Relaxed structures from a DFT study of gaseous CClI; name: chloroiodomethylene

They can include metastable forms and fragments. An ion may have rearranged or come apart. Learned potentials proposed many of the starting structures.

The neutral form of CClI (1 C, 1 Cl and 1 I atoms, singlet), relaxed in ωB97X-D3(BJ):
3
pbc="F F F"
C -0.643 0.342 0.039
Cl 0.274 0.619 -1.353
I 0.369 -0.961 1.314

The cation of CClI (1 C, 1 Cl and 1 I atoms, charge +1, doublet), relaxed in ωB97X-D3(BJ):
3
pbc="F F F"
C -0.379 0.212 0.03
Cl 0.032 0.788 -1.385
I 0.348 -1 1.355

The anion of CClI (1 C, 1 Cl and 1 I atoms, charge -1, doublet), relaxed in ωB97X-D3(BJ):
3
pbc="F F F"
C -0.738 0.392 0.095
Cl 0.246 0.674 -1.414
I 0.492 -1.066 1.319
